Relaxed structures from a DFT study of the N vacancy at the threading screw (c-type) dislocation in GaN (P63mc)

They can include metastable forms and reference structures, such as a clean host or a free molecule. Learned potentials proposed many of the starting structures, and made any amorphous part.

The defect in the dipole's cell (Ga336N335, charge +3, net moment 2 μB), relaxed in r2SCAN:
671
Lattice="17.5781 -19.2567 2.5678 20.6375 19.2567 -2.5087 0 0 10.3674" pbc="T T T"
N 16.971 10.531 -1.319
N 23.313 10.564 -1.319
N 15.4 13.279 -1.345
N 24.899 13.326 -1.301
N 20.141 10.552 -1.241
N 18.556 13.308 -1.168
N 21.727 13.322 -1.159
N 23.303 16.089 -0.987
Ga 13.75 8.699 -0.891
Ga 26.52 8.73 -0.927
N 20.134 16.078 -0.932
Ga 15.357 11.436 -0.764
Ga 24.906 6.008 -0.73
Ga 16.943 8.702 -0.67
Ga 23.323 8.734 -0.69
Ga 24.926 11.474 -0.749
Ga 15.344 5.955 -0.649
Ga 20.133 8.719 -0.602
Ga 18.542 11.455 -0.603
Ga 21.732 11.47 -0.6
Ga 18.536 5.968 -0.512
Ga 21.723 5.985 -0.534
Ga 16.954 14.193 -0.532
Ga 23.326 14.217 -0.51
Ga 23.307 3.257 -0.375
Ga 20.137 14.208 -0.446
Ga 16.948 3.219 -0.328
Ga 20.13 3.232 -0.288
N 4.265 3.237 -0.24
Ga 18.546 16.951 -0.216
Ga 21.718 16.962 -0.215
Ga 12.211 0.476 0.002
Ga 15.381 0.471 -0.016
Ga 18.555 0.475 0
Ga 21.723 0.493 0.007
N 32.853 3.247 -0.024
N 7.505 3.227 0.079
Ga 2.645 2.287 0.239
N 9.31 0.32 0.28
Ga 23.373 -2.262 0.414
Ga 5.835 2.282 0.369
Ga 34.496 2.276 0.382
N 31.239 5.961 0.425
Ga 13.826 -2.286 0.465
N 9.053 5.953 0.523
N 28.276 -3.191 0.615
Ga 31.336 2.289 0.646
N 29.611 3.2 0.552
Ga 26.601 -2.252 0.7
N 10.618 8.706 0.725
N 29.656 8.725 0.695
Ga 24.976 -5.025 0.822
N 8.959 -3.155 0.764
N 10.734 3.218 0.83
Ga 32.897 5.037 0.82
N 29.794 -5.958 0.881
N 7.432 -5.93 0.902
Ga 12.245 -5.039 0.886
Ga 10.651 -2.275 0.899
Ga 9.051 2.398 0.888
Ga 7.395 5.036 0.891
N 28.064 5.957 0.86
N 12.22 5.95 0.991
N 26.485 8.727 1.03
Ga 10.651 -7.778 1.114
Ga 26.562 -7.792 1.121
N 13.79 8.702 1.064
N 31.453 -3.238 1.228
N 26.474 3.18 1.236
Ga 29.724 5.054 1.249
N 24.894 5.956 1.227
Ga 8.983 7.782 1.175
N 15.389 11.442 1.19
N 24.9 11.494 1.206
Ga 9.065 -4.998 1.345
Ga 28.144 -5.039 1.27
N 5.821 -3.168 1.313
N 15.37 5.927 1.307
N 16.963 8.692 1.283
N 23.311 8.721 1.264
N 13.796 3.148 1.441
Ga 10.581 5.039 1.409
N 18.547 5.937 1.443
N 21.725 5.947 1.421
N 20.136 8.708 1.351
N 18.552 11.466 1.351
N 21.724 11.481 1.353
N 16.971 14.223 1.422
N 23.309 14.251 1.445
Ga 7.478 -7.776 1.472
Ga 29.739 -7.803 1.496
Ga 28.116 7.806 1.496
N 20.137 14.237 1.508
N 34.552 -3.189 1.563
N 16.964 3.171 1.628
N 23.323 3.177 1.582
Ga 12.163 7.792 1.561
Ga 29.814 -2.411 1.711
N 7.181 -0.38 1.687
Ga 28.157 2.445 1.655
N 20.142 3.184 1.667
Ga 26.522 5.086 1.746
Ga 13.757 10.536 1.684
Ga 26.523 10.564 1.689
N 18.54 16.991 1.739
N 21.713 17.001 1.74
Ga 31.362 -5.087 1.756
Ga 5.877 -5.039 1.775
N 4.181 -0.395 1.813
Ga 24.926 7.818 1.811
Ga 7.401 -2.276 1.889
N 29.91 -0.456 1.88
N 1.051 -0.413 1.861
N 33.027 -0.425 1.9
N 36.124 -0.42 1.936
N 15.396 0.403 1.941
N 24.912 0.393 1.944
Ga 13.753 5.039 1.88
Ga 15.347 7.788 1.855
Ga 16.953 10.528 1.914
Ga 23.333 10.562 1.912
Ga 15.372 13.25 1.892
Ga 24.928 13.315 1.927
N 12.239 0.322 1.965
N 18.564 0.423 1.955
N 21.727 0.433 1.964
Ga 23.327 5.066 2.048
Ga 18.542 7.796 1.999
Ga 21.735 7.809 1.984
Ga 20.14 10.549 1.99
Ga 12.219 2.255 2.056
Ga 16.945 5.048 2.099
Ga 18.546 13.286 2.064
Ga 21.735 13.301 2.072
Ga 4.253 -2.285 2.194
Ga 32.951 -2.329 2.219
N 2.635 2.35 2.196
Ga 24.913 2.313 2.24
Ga 20.136 5.059 2.151
Ga 23.321 16.053 2.241
N 15.423 -16.02 2.301
N 18.629 -16.02 2.253
N 17.002 -2.334 2.272
N 20.191 -2.325 2.267
Ga 8.783 0.36 2.311
Ga 15.374 2.297 2.317
N 34.47 2.332 2.343
N 5.82 2.373 2.319
Ga 20.13 16.04 2.297
N 13.822 -2.35 2.419
N 23.386 -2.325 2.376
Ga 18.549 2.306 2.392
Ga 21.726 2.321 2.384
N 17.013 -13.286 2.495
N 20.222 -13.285 2.514
N 18.604 -5.071 2.485
N 13.805 -13.282 2.629
N 18.612 -10.549 2.604
N 17.007 -7.812 2.622
N 20.21 -7.809 2.623
N 15.408 -5.078 2.571
N 21.801 -5.067 2.552
Ga 2.618 0.461 2.599
Ga 5.715 0.47 2.603
N 31.278 2.354 2.604
N 23.432 -13.291 2.705
N 15.406 -10.549 2.668
N 21.818 -10.549 2.694
N 26.598 -2.375 2.667
Ga 13.844 -0.454 2.745
Ga 16.984 -0.452 2.695
Ga 20.135 -0.447 2.704
Ga 23.251 -0.439 2.745
Ga 34.565 0.437 2.717
Ga 31.505 0.457 2.653
Ga 37.694 0.453 2.678
Ga 17.038 -16.971 2.805
N 13.807 -7.813 2.776
N 23.407 -7.809 2.778
N 12.218 -5.078 2.84
N 24.993 -5.082 2.778
N 7.436 5.042 2.845
N 32.856 5.062 2.776
N 25.016 -10.551 2.938
N 12.201 -10.54 2.88
N 10.662 -2.364 2.869
N 8.983 2.227 2.856
Ga 18.594 -3.206 2.978
Ga 21.763 -3.203 3.034
Ga 26.118 -0.62 2.978
Ga 4.211 3.213 2.987
Ga 15.433 -14.22 3.113
Ga 18.616 -14.22 3.06
N 10.606 -7.773 3.072
N 26.596 -7.804 3.077
Ga 15.43 -3.212 3.056
Ga 10.804 -0.501 3.081
N 9.032 7.769 3.133
Ga 21.799 -14.221 3.157
Ga 17.019 -11.469 3.229
Ga 20.202 -11.468 3.244
Ga 17.016 -5.964 3.197
Ga 20.191 -5.96 3.191
N 28.177 -5.076 3.226
Ga 24.926 -3.241 3.241
Ga 32.906 3.187 3.21
N 29.645 4.989 3.201
Ga 15.427 -8.719 3.327
Ga 18.608 -8.716 3.255
Ga 21.787 -8.716 3.337
Ga 23.363 -5.966 3.341
N 9.009 -4.982 3.307
Ga 12.289 -3.232 3.337
Ga 7.38 3.167 3.298
Ga 13.835 -11.465 3.365
Ga 23.383 -11.47 3.418
N 7.433 -7.756 3.43
Ga 13.843 -5.972 3.366
N 10.629 4.976 3.372
Ga 12.237 -8.706 3.546
N 29.78 -7.798 3.452
N 12.202 7.762 3.519
N 28.071 7.773 3.452
Ga 10.655 -11.462 3.643
Ga 24.966 -8.72 3.569
N 29.869 -2.568 3.617
N 27.984 2.165 3.553
N 13.783 10.542 3.64
N 26.488 10.553 3.644
Ga 26.541 -5.978 3.671
Ga 10.649 -5.938 3.707
N 31.408 -5.093 3.712
N 5.845 -4.979 3.733
N 26.468 5.016 3.694
Ga 31.3 5.932 3.652
N 7.427 -2.16 3.849
Ga 29.706 3.14 3.754
N 13.795 4.995 3.837
Ga 8.98 5.93 3.75
N 15.373 7.774 3.81
N 24.897 7.792 3.764
N 15.363 13.321 3.846
Ga 9.062 -8.698 3.871
Ga 28.146 -8.719 3.911
Ga 28.153 -3.284 3.856
N 21.722 7.795 3.936
Ga 29.704 8.709 3.922
N 16.959 10.547 3.868
N 20.135 10.556 3.943
N 23.312 10.559 3.865
N 24.896 13.323 3.883
Ga 9.063 -3.166 3.979
Ga 29.742 -0.712 3.95
N 12.25 2.189 4.005
N 23.3 5.037 3.999
N 18.548 7.786 3.951
Ga 10.57 8.704 3.953
N 18.539 13.322 4.018
N 21.72 13.324 4.026
Ga 29.745 -5.981 4.103
Ga 7.476 -5.934 4.129
N 4.255 -2.233 4.149
Ga 10.604 3.169 4.052
N 16.963 5.017 4.053
N 20.134 5.03 4.103
Ga 28.119 5.95 4.091
N 32.953 -2.288 4.173
N 24.857 2.266 4.185
Ga 12.16 5.946 4.219
N 23.294 16.091 4.197
N 15.38 2.25 4.271
N 18.551 2.267 4.345
N 21.717 2.276 4.336
Ga 13.749 8.708 4.293
Ga 26.524 8.719 4.258
N 20.114 16.086 4.253
Ga 26.505 3.227 4.441
Ga 15.342 11.462 4.421
Ga 24.925 11.47 4.434
Ga 31.375 -3.323 4.514
Ga 5.891 -3.18 4.541
N 5.844 0.538 4.532
Ga 15.345 5.96 4.536
Ga 24.919 5.982 4.458
Ga 16.939 8.712 4.514
Ga 23.328 8.726 4.494
N 16.959 -0.49 4.649
N 31.275 0.375 4.641
N 2.648 0.502 4.551
N 37.674 0.489 4.633
Ga 20.132 8.722 4.582
Ga 18.535 11.465 4.581
Ga 21.731 11.47 4.584
N 13.755 -0.502 4.7
N 20.136 -0.483 4.656
N 23.286 -0.474 4.696
Ga 27.988 0.453 4.73
N 34.483 0.469 4.671
Ga 13.754 3.213 4.67
Ga 18.535 5.972 4.672
Ga 21.724 5.985 4.65
Ga 16.934 14.216 4.651
Ga 20.129 14.213 4.738
Ga 23.322 14.218 4.674
N 17.025 -16.918 4.762
Ga 34.525 -3.234 4.787
N 26.334 -0.47 4.831
Ga 23.308 3.257 4.806
N 18.586 -3.228 4.933
Ga 7.478 -0.405 4.931
N 4.255 3.243 4.944
Ga 16.948 3.221 4.856
Ga 20.129 3.234 4.897
N 18.614 -14.174 5.014
N 15.379 -3.232 5.011
N 21.788 -3.223 4.989
N 10.426 -0.355 5.038
Ga 18.522 16.959 4.971
Ga 21.707 16.963 4.969
N 15.413 -14.181 5.068
N 21.812 -14.169 5.11
N 20.205 -5.966 5.145
Ga 1.061 -0.463 5.093
Ga 4.252 -0.453 5.053
Ga 32.879 -0.511 5.128
N 17.009 -11.443 5.182
N 20.213 -11.439 5.197
N 18.608 -8.704 5.208
N 16.997 -5.969 5.151
N 24.991 -3.224 5.196
Ga 36.093 -0.479 5.17
Ga 12.192 0.484 5.209
Ga 15.371 0.473 5.173
Ga 18.543 0.476 5.186
Ga 21.695 0.493 5.201
Ga 24.801 0.559 5.224
N 32.801 3.188 5.17
N 13.805 -11.449 5.32
N 15.401 -8.707 5.281
N 21.814 -8.707 5.291
N 13.788 -5.965 5.321
N 23.41 -5.965 5.297
N 12.152 -3.204 5.299
N 7.497 3.231 5.262
N 23.418 -11.453 5.373
N 9.242 0.418 5.405
Ga 2.636 2.289 5.423
Ga 15.44 -16.056 5.528
Ga 18.617 -16.047 5.483
N 12.196 -8.709 5.501
N 25.016 -8.713 5.526
Ga 16.991 -2.285 5.502
Ga 20.17 -2.281 5.497
N 10.607 -11.478 5.598
N 26.613 -5.946 5.63
Ga 13.813 -2.285 5.65
Ga 23.347 -2.269 5.599
Ga 5.823 2.289 5.557
Ga 34.467 2.257 5.565
N 31.231 5.953 5.607
Ga 17.021 -13.301 5.725
Ga 20.201 -13.296 5.744
N 10.585 -5.942 5.664
Ga 18.598 -5.04 5.716
N 29.578 3.183 5.702
N 9.055 5.956 5.708
Ga 18.608 -10.546 5.835
N 9.018 -8.71 5.827
Ga 15.417 -5.042 5.802
Ga 21.78 -5.036 5.784
N 28.218 -3.146 5.802
Ga 31.259 2.194 5.808
Ga 13.842 -13.304 5.86
Ga 23.384 -13.307 5.932
Ga 15.425 -10.55 5.899
Ga 21.794 -10.548 5.925
N 28.193 -8.719 5.868
Ga 17.013 -7.796 5.853
Ga 20.198 -7.793 5.854
Ga 26.518 -2.28 5.905
N 10.62 8.719 5.909
N 29.655 8.72 5.878
Ga 13.829 -7.797 6.005
Ga 23.382 -7.794 6.01
Ga 24.958 -5.035 6.02
N 8.942 -3.152 5.952
N 10.737 3.218 6.026
Ga 32.874 5.008 6
N 28.065 5.952 6.045
Ga 12.24 -10.553 6.108
N 7.427 -5.933 6.085
N 29.774 -5.938 6.06
Ga 12.236 -5.033 6.07
Ga 10.627 -2.269 6.112
Ga 9.043 2.397 6.081
Ga 7.394 5.04 6.075
Ga 24.978 -10.553 6.168
N 12.221 5.954 6.174
N 13.79 8.712 6.248
N 26.485 8.723 6.213
Ga 10.648 -7.781 6.299
Ga 26.563 -7.784 6.309
N 26.486 3.165 6.394
Ga 29.718 5.019 6.412
N 24.896 5.953 6.41
Ga 8.986 7.788 6.358
N 23.311 8.719 6.447
N 15.38 11.469 6.373
N 24.899 11.49 6.389
Ga 9.059 -5 6.53
Ga 28.142 -4.995 6.461
N 5.814 -3.169 6.498
N 31.326 -3.134 6.466
N 15.368 5.929 6.491
N 16.958 8.7 6.467
N 20.134 8.71 6.535
N 18.549 11.471 6.533
N 21.724 11.48 6.536
N 13.795 3.143 6.63
Ga 10.583 5.04 6.599
N 18.545 5.94 6.626
N 21.723 5.95 6.604
N 16.973 14.237 6.603
N 23.311 14.249 6.628
Ga 7.476 -7.781 6.656
Ga 29.734 -7.786 6.678
N 34.506 -3.158 6.745
Ga 12.164 7.797 6.745
Ga 28.116 7.799 6.678
N 20.139 14.237 6.691
N 28.332 0.385 6.795
Ga 28.15 2.349 6.847
N 16.965 3.171 6.813
N 23.323 3.186 6.763
Ga 31.314 -5.033 6.945
Ga 29.721 -2.172 6.893
N 7.165 -0.38 6.865
N 20.144 3.183 6.852
Ga 26.526 5.059 6.91
Ga 13.756 10.547 6.867
Ga 26.522 10.56 6.871
N 18.559 16.997 6.923
N 21.723 17.001 6.922
Ga 5.874 -5.04 6.958
N 1.027 -0.41 7.046
N 4.17 -0.393 7.002
N 29.537 -0.208 7.042
Ga 15.345 7.791 7.039
Ga 24.928 7.813 6.992
Ga 7.391 -2.265 7.077
N 32.826 -0.357 7.106
N 36.062 -0.41 7.124
N 15.397 0.398 7.127
N 18.57 0.422 7.141
Ga 13.751 5.037 7.064
Ga 16.947 10.539 7.095
Ga 23.332 10.559 7.094
Ga 15.363 13.283 7.071
Ga 24.928 13.311 7.11
N 12.229 0.294 7.156
N 21.746 0.431 7.156
N 24.919 0.434 7.169
Ga 12.224 2.231 7.247
Ga 23.327 5.071 7.231
Ga 18.54 7.799 7.181
Ga 21.733 7.81 7.167
Ga 20.138 10.55 7.173
Ga 18.546 13.289 7.246
Ga 16.945 5.049 7.283
Ga 20.135 5.059 7.334
Ga 21.736 13.3 7.255
N 18.617 -16.023 7.438
Ga 4.247 -2.285 7.376
Ga 32.911 -2.273 7.403
Ga 24.926 2.348 7.427
N 2.626 2.35 7.379
Ga 23.328 16.051 7.424
N 15.4 -16.034 7.484
N 17.005 -2.336 7.456
N 20.195 -2.324 7.452
Ga 8.8 0.345 7.502
Ga 15.376 2.292 7.501
N 34.44 2.348 7.522
N 5.81 2.373 7.506
Ga 20.142 16.039 7.481
N 13.826 -2.362 7.601
N 23.394 -2.316 7.556
Ga 18.551 2.305 7.576
Ga 21.733 2.32 7.566
N 17.005 -13.292 7.679
N 20.218 -13.284 7.698
N 18.607 -5.072 7.669
N 21.806 -5.061 7.737
N 13.79 -13.302 7.815
N 18.611 -10.55 7.788
N 17.008 -7.816 7.806
N 20.212 -7.807 7.807
N 15.412 -5.083 7.755
Ga 2.605 0.462 7.781
Ga 5.718 0.468 7.785
N 31.202 2.393 7.8
N 23.432 -13.285 7.888
N 15.403 -10.559 7.852
N 21.819 -10.544 7.879
N 26.603 -2.314 7.87
Ga 13.836 -0.464 7.925
Ga 16.988 -0.454 7.879
Ga 20.15 -0.445 7.887
Ga 23.305 -0.433 7.934
Ga 34.48 0.452 7.88
Ga 37.663 0.455 7.859
Ga 17.023 -16.975 7.988
N 13.809 -7.822 7.958
N 23.414 -7.796 7.964
N 12.227 -5.097 8.021
N 25.005 -5.039 7.975
Ga 26.429 -0.455 7.963
Ga 31.288 0.495 7.987
N 8.965 2.261 8.044
N 7.426 5.057 8.028
N 32.846 5.071 7.954
N 12.199 -10.547 8.063
N 25.022 -10.538 8.124
N 10.678 -2.426 8.068
Ga 18.612 -14.221 8.244
Ga 15.435 -3.216 8.238
Ga 18.599 -3.206 8.162
Ga 21.777 -3.195 8.216
Ga 4.204 3.213 8.17
Ga 15.423 -14.23 8.298
Ga 21.796 -14.216 8.34
N 10.607 -7.781 8.255
N 26.61 -7.768 8.265
Ga 10.714 -0.544 8.274
N 9.031 7.77 8.315
Ga 17.017 -11.474 8.412
Ga 20.203 -11.466 8.428
Ga 18.61 -8.716 8.439
Ga 17.019 -5.967 8.38
Ga 20.197 -5.957 8.375
N 28.22 -4.982 8.42
Ga 24.965 -3.176 8.433
Ga 32.874 3.195 8.381
N 29.646 5.051 8.38
Ga 13.829 -11.477 8.548
Ga 15.428 -8.727 8.511
Ga 21.793 -8.709 8.521
Ga 13.849 -5.983 8.548
Ga 23.379 -5.947 8.525
N 9.008 -5.003 8.489
Ga 12.303 -3.252 8.528
Ga 7.375 3.181 8.471
Ga 23.387 -11.462 8.602
N 7.432 -7.763 8.613
N 29.784 -7.771 8.636
N 10.627 4.977 8.558
N 28.069 7.797 8.635
Ga 12.238 -8.713 8.728
N 12.202 7.758 8.702
Ga 10.652 -11.471 8.824
Ga 24.978 -8.701 8.751
Ga 26.57 -5.924 8.845
N 27.946 2.398 8.777
Ga 31.304 5.956 8.831
N 13.79 10.53 8.823
N 26.488 10.562 8.827
Ga 10.654 -5.947 8.888
N 5.846 -4.988 8.916
N 31.392 -5.015 8.892
N 29.908 -2.142 8.928
Ga 29.689 3.236 8.947
N 26.449 5.072 8.868
Ga 8.976 5.931 8.931
N 24.891 7.811 8.946
Ga 28.266 -3.162 9.03
N 7.433 -2.185 9.034
N 13.793 4.991 9.02
N 15.375 7.767 8.994
Ga 9.063 -8.703 9.054
Ga 28.152 -8.703 9.094
N 18.552 7.78 9.134
N 21.723 7.796 9.12
Ga 10.57 8.7 9.136
Ga 29.705 8.719 9.105
Ga 9.076 -3.187 9.151
N 12.238 2.181 9.194
Ga 10.566 3.15 9.197
N 16.963 5.014 9.236
N 23.298 5.041 9.185
Ga 29.754 -5.951 9.293
Ga 7.476 -5.942 9.313
N 4.262 -2.237 9.331
N 33.006 -2.236 9.35
N 20.134 5.028 9.287
Ga 28.109 5.981 9.267
N 24.868 2.295 9.379
Ga 12.155 5.94 9.402
N 15.379 2.249 9.454
N 18.552 2.266 9.529
N 21.721 2.277 9.519
Ga 26.466 3.317 9.647
Ga 5.893 -3.191 9.721
Ga 31.384 -3.223 9.655
N 2.667 0.501 9.732
N 5.878 0.523 9.722
Ga 28.057 0.744 9.71
N 16.971 -0.49 9.833
N 20.155 -0.481 9.841
N 34.559 0.508 9.828
N 37.705 0.497 9.81
Ga 13.747 3.21 9.849
N 17.009 -16.917 9.944
N 13.774 -0.508 9.883
N 23.329 -0.468 9.885
N 26.527 -0.359 9.946
N 31.463 0.54 9.921
Ga 34.543 -3.229 9.975
N 18.596 -3.226 10.117
Ga 7.516 -0.44 10.093
N 18.61 -14.175 10.197
N 15.39 -3.233 10.194
N 21.808 -3.216 10.174
Ga 4.269 -0.458 10.231
N 15.409 -14.181 10.252
N 21.807 -14.168 10.294
N 17.003 -5.969 10.334
N 20.211 -5.962 10.329
Ga 1.08 -0.463 10.274
Ga 29.912 -0.46 10.284
Ga 33.015 -0.493 10.318
Ga 36.133 -0.471 10.347
N 10.501 -0.432 10.262
Ga 24.891 0.532 10.333
N 17.009 -11.443 10.365
N 20.212 -11.438 10.381
N 18.61 -8.703 10.392
N 25.04 -3.183 10.393
N 13.805 -11.447 10.502
N 15.404 -8.708 10.464
N 21.816 -8.701 10.474
N 13.796 -5.969 10.505
N 23.421 -5.954 10.48
N 12.177 -3.221 10.49
N 23.414 -11.448 10.555
Ga 15.424 -16.057 10.712
Ga 18.608 -16.049 10.665
N 12.2 -8.704 10.684
N 25.016 -8.712 10.707
Ga 17 -2.285 10.685
Ga 20.183 -2.279 10.678
N 10.612 -11.459 10.781
N 26.62 -5.953 10.802
N 10.591 -5.942 10.847
Ga 17.017 -13.302 10.908
Ga 20.197 -13.295 10.927
Ga 18.603 -5.038 10.898
Ga 13.838 -13.304 11.039
Ga 18.608 -10.546 11.018
N 9.02 -8.703 11.01
Ga 17.016 -7.795 11.036
Ga 20.2 -7.791 11.037
Ga 15.422 -5.043 10.985
Ga 21.788 -5.032 10.965
Ga 23.377 -13.301 11.115
Ga 15.426 -10.55 11.081
Ga 21.792 -10.544 11.107
N 28.196 -8.723 11.05
Ga 13.833 -7.797 11.189
Ga 23.385 -7.789 11.191
Ga 24.976 -10.553 11.35
Ga 12.244 -10.545 11.29
